Relaxed surfaces of Zr6ON2 (P42/mnm)

Miller indices refer to the conventional cell with roughly a = 5.4 Å, c = 9.9 Å. A slab's termination, or an adsorbate's site, needn't be the most stable one. Unless it was free, the lattice is the bulk crystal's, which may come from another functional.

A (113) slab (32 N, 16 O and 96 Zr atoms), relaxed in r2SCAN:
144
Lattice="15.3 0 0 3.825 15.1511 0 0 0 24.9907" pbc="T T F"
O 3.825 15.091 7.859
N 3.825 5.071 7.997
N 11.475 5.078 7.973
N 3.79 0.95 8.589
N 11.518 0.96 8.595
O 7.654 6.055 8.571
O 15.303 6.058 8.568
Zr 3.834 8.938 8.625
Zr 11.479 8.94 8.627
N 3.826 11.09 8.622
N 11.479 11.099 8.605
Zr 7.654 3.759 8.664
Zr 15.312 3.783 8.697
Zr 7.704 13.954 8.664
Zr 15.26 13.959 8.663
Zr 1.569 0.992 8.798
Zr 13.741 1.007 8.788
Zr 2.257 6.129 8.789
Zr 5.41 6.099 8.817
Zr 9.901 6.098 8.821
Zr 13.042 6.107 8.809
Zr 6.043 1.042 8.865
Zr 9.261 1.043 8.863
Zr 3.823 3.201 8.888
Zr 11.472 3.223 8.897
Zr 6.041 11.147 8.874
Zr 16.911 11.14 8.876
Zr 9.292 11.158 8.894
Zr 13.663 11.165 8.887
Zr 7.654 8.431 9.032
Zr 15.291 8.431 9.035
Zr 3.821 13.337 8.977
Zr 11.473 13.382 9.043
N 7.652 2.118 10.008
N 15.302 2.074 10.003
N 3.829 7.157 9.959
N 11.475 7.157 9.966
O 7.652 12.224 10.023
O 15.3 12.226 10.018
Zr 3.836 0.915 11.035
Zr 11.471 0.916 11.024
Zr 7.658 5.996 11.03
Zr 15.3 5.99 11.032
Zr 3.828 11.058 11.034
O 3.82 3.236 11.146
Zr 11.48 11.063 11.051
Zr 1.575 3.213 11.233
Zr 6.069 3.236 11.221
Zr 9.224 3.237 11.225
O 11.482 3.235 11.159
Zr 13.736 3.225 11.229
Zr 2.238 8.257 11.214
Zr 5.413 8.25 11.22
N 7.653 8.302 11.21
Zr 9.89 8.258 11.218
Zr 13.062 8.254 11.222
N 15.299 8.302 11.212
N 3.823 13.313 11.22
N 11.478 13.337 11.24
Zr 6.062 13.36 11.228
Zr 16.886 13.357 11.233
Zr 9.242 13.334 11.275
Zr 13.712 13.341 11.27
Zr 7.651 0.449 11.468
Zr 15.295 0.452 11.528
Zr 3.814 5.518 11.539
Zr 7.643 10.535 11.498
Zr 15.301 10.538 11.5
Zr 11.48 5.524 11.566
N 7.653 4.318 12.474
N 15.297 4.308 12.473
O 3.825 9.356 12.493
O 11.475 9.358 12.497
N 7.647 14.397 12.517
N 15.303 14.407 12.517
Zr 3.82 13.19 13.425
Zr 3.824 3.114 13.522
Zr 11.48 3.112 13.463
Zr 7.657 8.179 13.493
Zr 15.299 8.176 13.49
Zr 11.486 13.196 13.452
Zr 1.588 5.373 13.72
Zr 6.058 5.381 13.715
Zr 2.251 0.326 13.765
Zr 5.406 0.327 13.769
O 7.655 0.328 13.845
Zr 13.039 0.339 13.762
O 15.293 0.328 13.832
Zr 9.9 0.35 13.757
N 3.822 5.378 13.751
Zr 9.238 5.354 13.762
N 11.477 5.402 13.771
Zr 13.714 5.357 13.758
N 7.647 10.413 13.781
N 15.301 10.412 13.779
Zr 5.41 10.456 13.773
Zr 9.887 10.464 13.771
Zr 13.062 10.458 13.776
Zr 17.538 10.46 13.769
Zr 3.82 7.651 13.94
Zr 7.639 2.649 13.956
Zr 15.304 2.647 13.966
Zr 11.472 7.656 13.957
Zr 7.642 12.718 13.961
Zr 15.3 12.724 13.958
N 3.823 1.445 14.983
N 11.473 1.49 14.988
O 7.648 6.49 14.968
O 15.3 6.489 14.973
N 3.825 11.557 15.024
N 11.471 11.557 15.032
Zr 3.827 5.332 15.948
Zr 11.479 5.378 16.014
Zr 7.646 10.283 15.959
Zr 15.309 10.284 15.955
Zr 15.303 0.34 16.094
Zr 7.652 0.362 16.102
Zr 2.214 2.52 16.127
Zr 5.432 2.521 16.125
Zr 16.937 7.55 16.104
Zr 6.008 7.556 16.096
Zr 9.259 7.567 16.116
Zr 13.689 7.574 16.114
Zr 9.906 2.572 16.192
Zr 13.034 2.556 16.202
Zr 5.399 12.616 16.17
Zr 9.89 12.616 16.174
Zr 13.043 12.586 16.201
Zr 17.558 12.607 16.182
Zr 7.596 4.761 16.327
Zr 15.34 4.755 16.327
Zr 15.288 14.931 16.293
Zr 7.646 14.955 16.327
N 7.685 2.613 16.402
N 15.257 2.603 16.396
N 3.821 7.615 16.385
N 11.474 7.624 16.368
Zr 3.821 9.774 16.363
Zr 11.466 9.777 16.365
O 7.646 12.659 16.419
O 15.297 12.657 16.423
N 3.825 13.636 17.018
N 11.475 13.643 16.994
O 11.475 3.623 17.131

A (113) slab with H added as an adsorbate (1 H, 32 N, 16 O and 96 Zr atoms), relaxed in r2SCAN with the first 75 atoms held:
145
Lattice="15.3 0 0 3.825 15.1511 0 0 0 24.9907" pbc="T T F"
O 3.825 15.091 6.609
N 3.825 5.071 6.747
N 11.475 5.078 6.723
N 3.79 0.95 7.339
N 11.518 0.96 7.345
O 7.654 6.055 7.321
O 15.303 6.058 7.318
Zr 7.654 3.759 7.414
Zr 15.312 3.783 7.447
Zr 3.834 8.938 7.375
Zr 11.479 8.94 7.377
N 3.826 11.09 7.372
N 11.479 11.099 7.355
Zr 7.704 13.954 7.414
Zr 15.26 13.959 7.413
Zr 1.569 0.992 7.548
Zr 13.741 1.007 7.538
Zr 2.257 6.129 7.539
Zr 6.043 1.042 7.615
Zr 9.261 1.043 7.613
Zr 3.823 3.201 7.638
Zr 11.472 3.223 7.647
Zr 5.41 6.099 7.567
Zr 9.901 6.098 7.571
Zr 13.042 6.107 7.559
Zr 6.041 11.147 7.624
Zr 16.911 11.14 7.626
Zr 9.292 11.158 7.644
Zr 13.663 11.165 7.637
Zr 3.821 13.337 7.727
Zr 7.654 8.431 7.782
Zr 15.291 8.431 7.785
Zr 11.473 13.382 7.793
N 3.829 7.157 8.709
N 11.475 7.157 8.716
N 7.652 2.118 8.758
N 15.302 2.074 8.753
O 7.652 12.224 8.773
O 15.3 12.226 8.768
Zr 3.836 0.915 9.785
Zr 11.471 0.916 9.774
Zr 7.658 5.996 9.78
Zr 15.3 5.99 9.782
Zr 3.828 11.058 9.784
Zr 11.48 11.063 9.801
O 3.82 3.236 9.896
O 11.482 3.235 9.909
Zr 1.575 3.213 9.983
Zr 6.069 3.236 9.971
Zr 9.224 3.237 9.975
Zr 13.736 3.225 9.979
Zr 2.238 8.257 9.964
Zr 5.413 8.25 9.97
N 7.653 8.302 9.96
Zr 9.89 8.258 9.968
Zr 13.062 8.254 9.972
N 15.299 8.302 9.962
N 3.823 13.313 9.97
Zr 9.242 13.334 10.025
N 11.478 13.337 9.99
Zr 13.712 13.341 10.02
Zr 6.062 13.36 9.978
Zr 16.886 13.357 9.983
Zr 7.651 0.449 10.218
Zr 7.643 10.535 10.248
Zr 15.295 0.452 10.278
Zr 3.814 5.518 10.289
Zr 11.48 5.524 10.316
Zr 15.301 10.538 10.25
N 7.653 4.318 11.224
N 15.297 4.308 11.223
O 3.825 9.356 11.243
O 11.475 9.358 11.247
N 7.647 14.397 11.267
N 15.303 14.407 11.267
Zr 11.479 3.114 12.21
Zr 7.66 8.18 12.242
Zr 15.296 8.177 12.238
Zr 3.814 13.189 12.175
Zr 11.49 13.197 12.2
Zr 3.822 3.114 12.286
Zr 2.25 0.313 12.537
Zr 5.406 0.317 12.536
Zr 13.037 0.345 12.507
Zr 9.904 0.352 12.508
Zr 1.586 5.378 12.464
N 3.822 5.378 12.505
Zr 6.059 5.382 12.462
Zr 9.237 5.353 12.515
N 11.477 5.403 12.521
Zr 13.717 5.355 12.512
N 7.648 10.407 12.53
N 15.302 10.414 12.529
Zr 5.411 10.454 12.522
Zr 9.89 10.462 12.52
Zr 13.064 10.458 12.525
Zr 17.537 10.458 12.518
O 7.657 0.33 12.588
O 15.291 0.331 12.575
Zr 7.64 2.647 12.703
Zr 15.308 2.645 12.713
Zr 3.821 7.652 12.688
Zr 11.472 7.656 12.706
Zr 7.643 12.701 12.69
Zr 15.303 12.727 12.709
N 3.824 1.428 13.696
N 11.474 1.498 13.738
O 7.649 6.494 13.719
O 15.299 6.493 13.723
N 3.829 11.556 13.773
N 11.473 11.559 13.778
Zr 3.822 5.337 14.693
Zr 7.646 10.284 14.71
Zr 15.304 10.285 14.706
Zr 15.291 0.329 14.84
Zr 7.655 0.351 14.847
Zr 11.476 5.379 14.763
Zr 6.01 7.561 14.844
Zr 2.233 2.471 14.922
Zr 5.416 2.478 14.915
Zr 9.899 2.576 14.935
Zr 13.044 2.566 14.942
Zr 9.258 7.57 14.868
Zr 13.689 7.572 14.865
Zr 16.936 7.555 14.852
Zr 5.406 12.64 14.899
Zr 9.886 12.631 14.906
Zr 13.04 12.595 14.945
Zr 17.565 12.601 14.937
Zr 15.3 14.933 15.039
N 7.658 2.609 15.137
N 15.289 2.599 15.129
Zr 7.578 4.759 15.07
Zr 15.366 4.752 15.071
N 3.821 7.612 15.135
N 11.475 7.628 15.119
Zr 3.826 9.774 15.112
Zr 11.471 9.777 15.113
Zr 7.653 14.946 15.129
O 7.65 12.685 15.164
O 15.302 12.662 15.17
N 3.826 13.631 15.778
N 11.468 13.639 15.754
O 11.473 3.623 15.875
H 3.828 1.648 16.163

A (113) slab with H added as an adsorbate (1 H, 32 N, 16 O and 96 Zr atoms), relaxed in r2SCAN with the first 75 atoms held:
145
Lattice="15.3 0 0 3.825 15.1511 0 0 0 24.9907" pbc="T T F"
O 3.825 15.091 6.609
N 3.825 5.071 6.747
N 11.475 5.078 6.723
N 3.79 0.95 7.339
N 11.518 0.96 7.345
O 7.654 6.055 7.321
O 15.303 6.058 7.318
Zr 7.654 3.759 7.414
Zr 15.312 3.783 7.447
Zr 3.834 8.938 7.375
Zr 11.479 8.94 7.377
N 3.826 11.09 7.372
N 11.479 11.099 7.355
Zr 7.704 13.954 7.414
Zr 15.26 13.959 7.413
Zr 1.569 0.992 7.548
Zr 13.741 1.007 7.538
Zr 2.257 6.129 7.539
Zr 6.043 1.042 7.615
Zr 9.261 1.043 7.613
Zr 3.823 3.201 7.638
Zr 11.472 3.223 7.647
Zr 5.41 6.099 7.567
Zr 9.901 6.098 7.571
Zr 13.042 6.107 7.559
Zr 6.041 11.147 7.624
Zr 16.911 11.14 7.626
Zr 9.292 11.158 7.644
Zr 13.663 11.165 7.637
Zr 3.821 13.337 7.727
Zr 7.654 8.431 7.782
Zr 15.291 8.431 7.785
Zr 11.473 13.382 7.793
N 3.829 7.157 8.709
N 11.475 7.157 8.716
N 7.652 2.118 8.758
N 15.302 2.074 8.753
O 7.652 12.224 8.773
O 15.3 12.226 8.768
Zr 3.836 0.915 9.785
Zr 11.471 0.916 9.774
Zr 7.658 5.996 9.78
Zr 15.3 5.99 9.782
Zr 3.828 11.058 9.784
Zr 11.48 11.063 9.801
O 3.82 3.236 9.896
O 11.482 3.235 9.909
Zr 1.575 3.213 9.983
Zr 6.069 3.236 9.971
Zr 9.224 3.237 9.975
Zr 13.736 3.225 9.979
Zr 2.238 8.257 9.964
Zr 5.413 8.25 9.97
N 7.653 8.302 9.96
Zr 9.89 8.258 9.968
Zr 13.062 8.254 9.972
N 15.299 8.302 9.962
N 3.823 13.313 9.97
Zr 9.242 13.334 10.025
N 11.478 13.337 9.99
Zr 13.712 13.341 10.02
Zr 6.062 13.36 9.978
Zr 16.886 13.357 9.983
Zr 7.651 0.449 10.218
Zr 7.643 10.535 10.248
Zr 15.295 0.452 10.278
Zr 3.814 5.518 10.289
Zr 11.48 5.524 10.316
Zr 15.301 10.538 10.25
N 7.653 4.318 11.224
N 15.297 4.308 11.223
O 3.825 9.356 11.243
O 11.475 9.358 11.247
N 7.647 14.397 11.267
N 15.303 14.407 11.267
Zr 11.476 3.108 12.21
Zr 7.66 8.181 12.241
Zr 15.302 8.176 12.248
Zr 3.823 13.192 12.175
Zr 11.484 13.198 12.201
Zr 3.831 3.113 12.268
Zr 2.252 0.329 12.513
Zr 5.403 0.328 12.519
Zr 13.039 0.338 12.511
Zr 9.898 0.353 12.506
Zr 1.589 5.365 12.485
N 3.823 5.379 12.498
Zr 6.06 5.386 12.459
Zr 9.237 5.357 12.512
N 11.476 5.402 12.521
Zr 13.712 5.355 12.518
N 7.647 10.412 12.53
N 15.303 10.412 12.532
Zr 5.407 10.453 12.526
Zr 9.89 10.463 12.522
Zr 13.062 10.462 12.52
Zr 17.54 10.466 12.508
O 7.652 0.326 12.597
O 15.293 0.325 12.581
Zr 15.299 2.64 12.708
Zr 7.636 2.652 12.707
Zr 3.816 7.65 12.685
Zr 11.472 7.656 12.702
Zr 7.641 12.716 12.711
Zr 15.299 12.726 12.708
N 3.822 1.448 13.733
N 11.47 1.489 13.737
O 7.648 6.5 13.722
O 15.299 6.473 13.679
N 3.826 11.562 13.773
N 11.472 11.561 13.78
Zr 3.84 5.329 14.69
Zr 7.648 10.279 14.707
Zr 15.314 10.292 14.702
Zr 15.307 0.337 14.842
Zr 11.478 5.374 14.76
Zr 5.998 7.567 14.839
Zr 7.649 0.366 14.851
Zr 2.209 2.527 14.867
Zr 5.429 2.516 14.881
Zr 9.902 2.572 14.943
Zr 13.031 2.554 14.949
Zr 13.71 7.528 14.912
Zr 16.91 7.493 14.913
Zr 9.269 7.578 14.861
Zr 5.398 12.608 14.927
Zr 9.89 12.609 14.924
Zr 17.562 12.613 14.928
Zr 13.043 12.585 14.951
Zr 15.286 14.929 15.04
N 15.258 2.597 15.144
Zr 15.322 4.742 15.112
Zr 7.591 4.768 15.075
N 3.785 7.612 15.114
N 11.508 7.621 15.102
Zr 3.792 9.772 15.102
Zr 11.49 9.775 15.106
Zr 7.639 14.953 15.076
N 7.681 2.619 15.152
O 15.298 12.645 15.17
O 7.648 12.661 15.172
N 11.473 13.647 15.735
N 3.83 13.637 15.773
O 11.473 3.62 15.88
H 15.298 6.68 16.129

A (113) slab with H added as an adsorbate (1 H, 32 N, 16 O and 96 Zr atoms), relaxed in r2SCAN with the first 75 atoms held:
145
Lattice="15.3 0 0 3.825 15.1511 0 0 0 24.9907" pbc="T T F"
O 3.825 15.091 6.609
N 3.825 5.071 6.747
N 11.475 5.078 6.723
N 3.79 0.95 7.339
N 11.518 0.96 7.345
O 7.654 6.055 7.321
O 15.303 6.058 7.318
Zr 7.654 3.759 7.414
Zr 15.312 3.783 7.447
Zr 3.834 8.938 7.375
Zr 11.479 8.94 7.377
N 3.826 11.09 7.372
N 11.479 11.099 7.355
Zr 7.704 13.954 7.414
Zr 15.26 13.959 7.413
Zr 1.569 0.992 7.548
Zr 13.741 1.007 7.538
Zr 2.257 6.129 7.539
Zr 6.043 1.042 7.615
Zr 9.261 1.043 7.613
Zr 3.823 3.201 7.638
Zr 11.472 3.223 7.647
Zr 5.41 6.099 7.567
Zr 9.901 6.098 7.571
Zr 13.042 6.107 7.559
Zr 6.041 11.147 7.624
Zr 16.911 11.14 7.626
Zr 9.292 11.158 7.644
Zr 13.663 11.165 7.637
Zr 3.821 13.337 7.727
Zr 7.654 8.431 7.782
Zr 15.291 8.431 7.785
Zr 11.473 13.382 7.793
N 3.829 7.157 8.709
N 11.475 7.157 8.716
N 7.652 2.118 8.758
N 15.302 2.074 8.753
O 7.652 12.224 8.773
O 15.3 12.226 8.768
Zr 3.836 0.915 9.785
Zr 11.471 0.916 9.774
Zr 7.658 5.996 9.78
Zr 15.3 5.99 9.782
Zr 3.828 11.058 9.784
Zr 11.48 11.063 9.801
O 3.82 3.236 9.896
O 11.482 3.235 9.909
Zr 1.575 3.213 9.983
Zr 6.069 3.236 9.971
Zr 9.224 3.237 9.975
Zr 13.736 3.225 9.979
Zr 2.238 8.257 9.964
Zr 5.413 8.25 9.97
N 7.653 8.302 9.96
Zr 9.89 8.258 9.968
Zr 13.062 8.254 9.972
N 15.299 8.302 9.962
N 3.823 13.313 9.97
Zr 9.242 13.334 10.025
N 11.478 13.337 9.99
Zr 13.712 13.341 10.02
Zr 6.062 13.36 9.978
Zr 16.886 13.357 9.983
Zr 7.651 0.449 10.218
Zr 7.643 10.535 10.248
Zr 15.295 0.452 10.278
Zr 3.814 5.518 10.289
Zr 11.48 5.524 10.316
Zr 15.301 10.538 10.25
N 7.653 4.318 11.224
N 15.297 4.308 11.223
O 3.825 9.356 11.243
O 11.475 9.358 11.247
N 7.647 14.397 11.267
N 15.303 14.407 11.267
Zr 11.48 3.111 12.214
Zr 7.658 8.184 12.245
Zr 15.299 8.175 12.239
Zr 3.823 13.189 12.174
Zr 11.487 13.197 12.202
Zr 3.826 3.114 12.277
Zr 2.251 0.327 12.514
Zr 5.406 0.325 12.521
Zr 13.039 0.338 12.511
Zr 9.901 0.353 12.503
Zr 1.586 5.373 12.469
N 3.821 5.375 12.502
Zr 6.055 5.391 12.468
Zr 9.24 5.363 12.514
N 11.476 5.399 12.523
Zr 13.715 5.357 12.507
Zr 5.41 10.448 12.521
N 7.646 10.426 12.54
N 15.301 10.41 12.53
Zr 9.886 10.461 12.518
Zr 13.061 10.458 12.524
Zr 17.538 10.462 12.515
O 7.658 0.326 12.593
O 15.293 0.326 12.58
Zr 15.304 2.647 12.717
Zr 7.639 2.652 12.705
Zr 3.81 7.649 12.687
Zr 11.478 7.655 12.702
Zr 7.639 12.723 12.703
Zr 15.298 12.723 12.709
N 3.823 1.44 13.735
N 11.475 1.487 13.737
O 7.649 6.496 13.727
O 15.298 6.489 13.722
N 3.822 11.558 13.772
N 11.473 11.559 13.778
Zr 3.818 5.318 14.698
Zr 7.647 10.276 14.729
Zr 15.31 10.283 14.707
Zr 15.304 0.335 14.841
Zr 7.654 0.358 14.85
Zr 11.484 5.364 14.763
Zr 2.213 2.51 14.882
Zr 5.43 2.51 14.878
Zr 9.91 2.565 14.944
Zr 16.934 7.54 14.861
Zr 6.001 7.562 14.868
Zr 9.265 7.573 14.891
Zr 13.686 7.571 14.868
Zr 5.389 12.608 14.917
Zr 9.892 12.615 14.911
Zr 17.557 12.604 14.933
Zr 13.035 2.549 14.954
Zr 13.04 12.573 14.959
Zr 15.282 14.924 15.039
N 15.258 2.601 15.146
Zr 7.596 4.751 15.077
Zr 15.339 4.752 15.076
N 3.827 7.594 15.12
N 11.465 7.609 15.103
Zr 3.809 9.77 15.1
Zr 11.467 9.775 15.104
O 7.642 12.625 15.142
Zr 7.643 14.944 15.072
N 7.685 2.611 15.153
O 15.294 12.654 15.174
N 11.474 13.642 15.74
H 7.627 8.482 15.815
N 3.823 13.636 15.771
O 11.476 3.614 15.888

A (103) slab (16 N, 8 O and 48 Zr atoms), relaxed in r2SCAN:
72
Lattice="5.4094 0 0 0 19.0061 0 0 0 25.1253" pbc="T T F"
Zr 4.402 1.431 7.818
Zr 3.727 4.547 7.8
Zr 4.34 7.668 7.823
Zr 3.712 10.934 7.818
Zr 4.387 14.05 7.8
Zr 3.774 17.171 7.823
O 2.715 0.125 8.315
N 0.005 3.303 8.318
N 2.677 6.472 8.323
O 5.399 9.628 8.315
N 2.7 12.806 8.318
N 0.028 15.975 8.323
Zr 1.736 2.146 9.115
Zr 0.956 5.303 9.092
Zr 1.736 8.461 9.116
Zr 0.968 11.649 9.115
Zr 1.749 14.806 9.092
Zr 0.969 17.964 9.116
Zr 3.745 0.045 10.423
Zr 4.384 3.194 10.427
Zr 3.686 6.384 10.439
Zr 4.369 9.548 10.423
Zr 3.73 12.697 10.427
Zr 4.428 15.887 10.439
N 2.672 8.295 11.148
N 0.032 17.799 11.148
N 2.691 1.968 11.161
O 0.007 5.127 11.154
N 0.014 11.471 11.161
O 2.697 14.63 11.154
Zr 1.041 0.698 11.911
Zr 1.698 3.86 11.937
Zr 1.006 7.054 11.938
Zr 1.664 10.201 11.911
Zr 1.007 13.363 11.937
Zr 1.699 16.557 11.938
Zr 3.711 1.821 13.189
Zr 4.368 4.983 13.214
Zr 3.71 8.13 13.187
Zr 4.403 11.324 13.189
Zr 3.746 14.486 13.214
Zr 4.404 17.633 13.187
O 5.402 0.554 13.971
N 2.718 3.714 13.965
N 5.377 6.889 13.977
O 2.712 10.057 13.971
N 5.396 13.217 13.965
N 2.737 16.392 13.977
Zr 1.025 2.488 14.698
Zr 1.664 5.636 14.702
Zr 0.982 8.8 14.686
Zr 1.679 11.991 14.698
Zr 1.04 15.139 14.702
Zr 1.723 18.303 14.686
Zr 4.454 0.378 16.034
Zr 3.673 3.535 16.01
Zr 4.44 6.723 16.009
Zr 3.66 9.881 16.034
Zr 4.441 13.038 16.01
Zr 3.674 16.226 16.009
N 5.405 2.378 16.807
O 2.695 5.556 16.81
N 5.381 8.712 16.802
N 2.709 11.881 16.807
O 0.01 15.059 16.81
N 2.733 18.216 16.802
Zr 1.682 1.134 17.325
Zr 1.007 4.25 17.307
Zr 1.635 7.516 17.302
Zr 1.022 10.637 17.325
Zr 1.698 13.753 17.307
Zr 1.07 17.019 17.302

A (103) slab with H added as an adsorbate (1 H, 32 N, 16 O and 96 Zr atoms), relaxed in r2SCAN with the first 72 atoms held:
145
Lattice="10.8187 0 0 0 19.0061 0 0 0 25.1253" pbc="T T F"
Zr 3.727 4.547 6.55
Zr 9.136 4.547 6.55
Zr 4.387 14.05 6.55
Zr 9.796 14.05 6.55
Zr 4.402 1.431 6.568
Zr 9.812 1.431 6.568
Zr 4.34 7.668 6.573
Zr 9.749 7.668 6.573
Zr 3.712 10.934 6.568
Zr 9.121 10.934 6.568
Zr 3.774 17.171 6.573
Zr 9.184 17.171 6.573
O 2.715 0.125 7.065
O 8.124 0.125 7.065
N 0.005 3.303 7.068
N 5.414 3.303 7.068
N 2.677 6.472 7.073
N 8.086 6.472 7.073
O 5.399 9.628 7.065
O 10.809 9.628 7.065
N 2.7 12.806 7.068
N 8.11 12.806 7.068
N 0.028 15.975 7.073
N 5.437 15.975 7.073
Zr 0.956 5.303 7.842
Zr 6.365 5.303 7.842
Zr 1.749 14.806 7.842
Zr 7.158 14.806 7.842
Zr 1.736 2.146 7.865
Zr 7.146 2.146 7.865
Zr 1.736 8.461 7.866
Zr 7.145 8.461 7.866
Zr 0.968 11.649 7.865
Zr 6.378 11.649 7.865
Zr 0.969 17.964 7.866
Zr 6.378 17.964 7.866
Zr 3.745 0.045 9.173
Zr 9.154 0.045 9.173
Zr 4.384 3.194 9.177
Zr 9.793 3.194 9.177
Zr 3.686 6.384 9.189
Zr 9.096 6.384 9.189
Zr 4.369 9.548 9.173
Zr 9.779 9.548 9.173
Zr 3.73 12.697 9.177
Zr 9.14 12.697 9.177
Zr 4.428 15.887 9.189
Zr 9.837 15.887 9.189
N 2.691 1.968 9.911
N 8.1 1.968 9.911
O 0.007 5.127 9.904
O 5.417 5.127 9.904
N 2.672 8.295 9.898
N 8.082 8.295 9.898
N 0.014 11.471 9.911
N 5.423 11.471 9.911
O 2.697 14.63 9.904
O 8.107 14.63 9.904
N 0.032 17.799 9.898
N 5.442 17.799 9.898
Zr 1.041 0.698 10.661
Zr 6.45 0.698 10.661
Zr 1.698 3.86 10.687
Zr 7.107 3.86 10.687
Zr 1.006 7.054 10.688
Zr 6.415 7.054 10.688
Zr 1.664 10.201 10.661
Zr 7.073 10.201 10.661
Zr 1.007 13.363 10.687
Zr 6.416 13.363 10.687
Zr 1.699 16.557 10.688
Zr 7.108 16.557 10.688
Zr 3.71 1.821 11.939
Zr 9.12 1.821 11.94
Zr 3.722 8.133 11.928
Zr 9.126 8.133 11.934
Zr 4.395 11.33 11.931
Zr 9.807 11.33 11.937
Zr 4.403 17.635 11.937
Zr 9.813 17.635 11.936
Zr 4.365 4.985 11.964
Zr 9.778 4.987 11.965
Zr 3.744 14.49 11.961
Zr 9.155 14.491 11.963
O 5.401 0.555 12.722
O 10.811 0.553 12.721
N 2.718 3.711 12.716
N 8.128 3.714 12.714
N 5.379 6.888 12.725
N 10.793 6.893 12.743
O 2.711 10.06 12.712
O 8.123 10.059 12.72
N 5.388 13.219 12.711
N 10.801 13.217 12.716
N 2.733 16.391 12.727
N 8.147 16.394 12.727
Zr 6.434 2.49 13.449
Zr 6.403 8.796 13.439
Zr 7.077 11.988 13.45
Zr 1.72 18.299 13.438
Zr 7.132 18.305 13.435
Zr 1.026 2.485 13.452
Zr 1.666 5.628 13.454
Zr 7.071 5.636 13.454
Zr 1 8.798 13.452
Zr 1.66 11.977 13.472
Zr 1.042 15.127 13.463
Zr 6.448 15.141 13.451
Zr 4.45 0.381 14.786
Zr 9.86 0.377 14.785
Zr 3.672 3.539 14.764
Zr 9.08 3.535 14.762
Zr 4.432 6.728 14.753
Zr 9.851 6.728 14.772
Zr 3.687 9.89 14.754
Zr 9.094 9.907 14.788
Zr 4.431 13.047 14.756
Zr 9.831 13.059 14.765
Zr 3.672 16.234 14.758
Zr 9.081 16.23 14.761
N 10.779 8.679 15.496
N 5.404 2.383 15.559
N 10.809 2.374 15.561
O 2.677 5.57 15.573
O 8.103 5.555 15.561
N 5.381 8.72 15.554
N 2.71 11.861 15.555
N 8.111 11.896 15.552
O 0.009 15.054 15.562
O 5.407 15.067 15.555
N 2.728 18.215 15.553
N 8.139 18.22 15.552
Zr 6.472 17.026 16.049
Zr 1.675 1.122 16.082
Zr 7.089 1.139 16.078
Zr 0.999 4.249 16.054
Zr 6.414 4.256 16.06
Zr 1.656 7.514 16.137
Zr 7.038 7.516 16.05
Zr 1.084 10.516 16.128
Zr 6.443 10.641 16.08
Zr 1.691 13.712 16.069
Zr 7.092 13.763 16.054
Zr 1.066 17.004 16.055
H 1.701 9.075 17.464
